Relaxed structures: I4/mmm In(110) on I4/mmm La2BiO2(103)

10 cells of In(110) on 3 of La2BiO2(103), with [001] along [3-1-1]; the film is strained by +2.3% and +0.5% in the plane and −2.4% along its normal. The learned potential PET-MAD placed the film on the substrate, for up to three pairs of terminations. DFT then relaxed up to 6 Å on each side of the interface, with the rest of the substrate held and the rest of the film rigid, and the same atoms of each slab alone.

The interface (Bi12In50La24O24), relaxed in r2SCAN+rVV10:
110
Lattice="2.0289 9.325 0 -12.1734 0 0 0 0 35.84" pbc="T T F"
O -8.12 3.772 6.919
O -4.062 3.772 6.919
O -0.004 3.772 6.919
La -10.15 4.711 7.574
La -6.093 4.711 7.574
La -2.035 4.711 7.574
La -8.122 1.605 7.796
La -4.064 1.605 7.796
La -0.007 1.605 7.796
Bi -8.123 7.672 7.993
Bi -4.066 7.672 7.993
Bi -0.008 7.672 7.993
O -10.149 2.516 8.454
O -6.091 2.516 8.454
O -2.033 2.516 8.454
O -8.118 1.395 10.068
O -4.06 1.395 10.068
O -0.002 1.395 10.068
Bi -8.121 5.486 10.557
Bi -4.064 5.486 10.557
Bi -0.006 5.486 10.557
La -10.149 8.441 10.834
La -6.091 8.441 10.834
La -2.034 8.441 10.834
La -10.15 2.298 10.894
La -6.092 2.298 10.894
La -2.034 2.298 10.894
O -10.146 0.076 11.606
O -6.089 0.076 11.606
O -2.031 0.076 11.606
O -10.152 8.029 13.162
O -6.095 8.045 13.167
O -2.036 8.036 13.158
Bi -8.15 2.773 13.735
Bi -4.049 2.784 13.739
Bi 0.006 2.737 13.802
La -10.157 5.746 13.824
La -6.091 5.765 13.813
La -2.041 5.75 13.816
La -8.127 8.941 13.958
La -0.007 8.933 13.954
La -4.061 8.955 13.952
O -0.015 6.642 14.639
O -8.13 6.659 14.642
O -4.059 6.678 14.641
O -10.17 5.224 16.138
O -2.052 5.221 16.124
O -6.076 5.27 16.108
La -6.106 2.963 16.697
La -10.104 2.96 16.812
La -2.079 2.966 16.807
La -8.121 6.097 16.958
La -4.067 6.148 16.961
La -0.023 6.07 16.958
Bi -1.968 9.227 17.015
Bi -6.06 9.23 17.139
Bi 1.839 9.219 17.138
O -8.089 3.797 17.398
O -0.024 3.736 17.598
O -4.113 3.824 17.607
In -10.196 0.309 19.489
In -3.635 8.729 19.581
In -2.6 1.073 19.721
In 0.039 3.063 19.812
In -7.304 2.12 19.861
In -4.558 3.839 19.87
In -6.192 6.691 19.854
In 1.24 7.719 19.852
In -1.924 5.925 19.967
In -9.53 4.943 20.078
In -8.553 7.35 21.875
In -1.238 8.19 21.912
In -9.654 2.448 21.963
In -2.221 3.467 22.044
In -5.816 9.066 21.982
In -0.337 0.66 22.096
In -4.957 1.532 22.066
In -6.994 4.444 22.122
In 0.454 5.388 22.219
In -4.102 6.255 22.177
In -10.23 0.193 24.366
In -2.723 1.126 24.366
In -7.39 2.058 24.366
In 0.117 2.991 24.366
In -4.549 3.923 24.366
In -9.216 4.856 24.366
In -1.709 5.788 24.366
In -6.375 6.721 24.366
In 1.132 7.653 24.366
In -3.535 8.586 24.366
In -0.389 0.653 26.646
In -5.056 1.585 26.646
In -9.723 2.518 26.646
In -2.216 3.45 26.646
In -6.882 4.383 26.646
In 0.625 5.315 26.646
In -4.042 6.248 26.646
In -8.708 7.18 26.646
In -1.201 8.113 26.646
In -5.867 9.045 26.646
In -10.229 0.192 28.947
In -2.723 1.124 28.947
In -7.389 2.057 28.947
In 0.118 2.989 28.947
In -4.549 3.921 28.947
In -9.215 4.854 28.947
In -1.708 5.787 28.947
In -6.375 6.719 28.947
In 1.132 7.652 28.947
In -3.534 8.584 28.947

The strained slab of I4/mmm In(110) alone (In50), relaxed in r2SCAN+rVV10:
50
Lattice="2.0289 9.325 0 -12.1734 0 0 0 0 22.4" pbc="T T F"
In -10.296 0.168 6.62
In -2.789 1.1 6.62
In -7.455 2.033 6.62
In 0.052 2.965 6.62
In -4.615 3.898 6.62
In -9.281 4.83 6.62
In -1.774 5.763 6.62
In -6.441 6.695 6.62
In 1.066 7.628 6.62
In -3.6 8.56 6.62
In -0.456 0.631 8.921
In -5.122 1.563 8.921
In -9.789 2.496 8.921
In -2.282 3.428 8.921
In -6.948 4.361 8.921
In 0.559 5.293 8.921
In -4.108 6.226 8.921
In -8.774 7.158 8.921
In -1.267 8.091 8.921
In -5.934 9.023 8.921
In -10.295 0.167 11.2
In -2.788 1.099 11.2
In -7.455 2.031 11.2
In 0.052 2.964 11.2
In -4.614 3.897 11.2
In -9.281 4.829 11.2
In -1.774 5.762 11.2
In -6.44 6.694 11.2
In 1.067 7.627 11.2
In -3.6 8.559 11.2
In -0.455 0.626 13.479
In -5.121 1.558 13.479
In -9.787 2.491 13.479
In -2.28 3.423 13.479
In -6.947 4.356 13.479
In 0.56 5.288 13.479
In -4.106 6.221 13.479
In -8.773 7.153 13.479
In -1.266 8.086 13.479
In -5.933 9.018 13.479
In -10.294 0.165 15.78
In -2.788 1.097 15.78
In -7.454 2.03 15.78
In 0.053 2.962 15.78
In -4.614 3.895 15.78
In -9.28 4.827 15.78
In -1.773 5.76 15.78
In -6.44 6.692 15.78
In 1.067 7.625 15.78
In -3.599 8.557 15.78
